Relaxed structures from a DFT study of gaseous Si2Br6; name: hexabromodisilane

They can include metastable forms and fragments. An ion may have rearranged or come apart. Learned potentials proposed many of the starting structures.

The neutral form of the molecule with SMILES Br[Si](Br)(Br)[Si](Br)(Br)Br (6 Br and 2 Si atoms, singlet), relaxed in ωB97X-D3(BJ):
8
pbc="F F F"
Br 1.666 0.094 2.224
Si 1.147 -0.014 0.101
Br 1.904 -1.873 -0.77
Br 1.968 1.711 -0.965
Si -1.147 0.014 -0.101
Br -1.967 -1.714 0.961
Br -1.904 1.871 0.774
Br -1.665 -0.089 -2.224

The cation of the molecule with SMILES Br[Si](Br)(Br)[Si](Br)(Br)Br (6 Br and 2 Si atoms, charge +1, doublet), relaxed in ωB97X-D3(BJ):
8
pbc="F F F"
Br 1.88 0.323 1.935
Si 1.242 0.361 -0.11
Br 2.023 -1.183 -1.374
Br 1.043 2.3 -1.002
Si -1.243 -0.362 0.11
Br -1.043 -2.291 1.022
Br -2.028 1.195 1.357
Br -1.874 -0.344 -1.938

The anion of the molecule with SMILES Br[Si](Br)(Br)[Si](Br)(Br)Br (6 Br and 2 Si atoms, charge -1, doublet), relaxed in ωB97X-D3(BJ):
8
pbc="F F F"
Br 1.71 -0.092 2.148
Si 1.154 -0.276 -0.027
Br 2.593 -1.942 -0.745
Br 2.031 1.55 -1.011
Si -1.153 0.282 0.03
Br -2.021 -1.55 1.012
Br -2.613 1.936 0.741
Br -1.7 0.093 -2.147

The neutral form of the molecule with SMILES Br[Si](Br)[Si](Br)(Br)Br (5 Br and 2 Si atoms, doublet), relaxed in ωB97X-D3(BJ):
7
pbc="F F F"
Br 2.325 -1.643 0.378
Si 1.307 -0.009 -0.694
Br 2.116 1.942 -0.068
Si -0.918 -0.059 -0.046
Br -1.087 0.201 2.123
Br -1.979 1.563 -1.067
Br -1.765 -1.995 -0.626

The cation of the molecule with SMILES Br[Si](Br)[Si](Br)(Br)Br (5 Br and 2 Si atoms, charge +1, singlet), relaxed in ωB97X-D3(BJ):
7
pbc="F F F"
Br 2.444 -1.637 0.232
Si 1.233 0.064 -0.126
Br 2.23 1.919 -0.361
Si -1.1 -0.072 -0.017
Br -1.243 0.18 2.136
Br -1.903 1.574 -1.148
Br -1.66 -2.029 -0.716

The anion of the molecule with SMILES Br[Si](Br)[Si](Br)(Br)Br (5 Br and 2 Si atoms, charge -1, singlet), relaxed in ωB97X-D3(BJ):
7
pbc="F F F"
Br 2.156 -1.629 0.472
Si 1.404 -0.049 -1.085
Br 1.959 1.92 0.058
Si -0.724 -0.05 -0.079
Br -0.936 0.202 2.128
Br -2.027 1.559 -0.956
Br -1.831 -1.953 -0.537
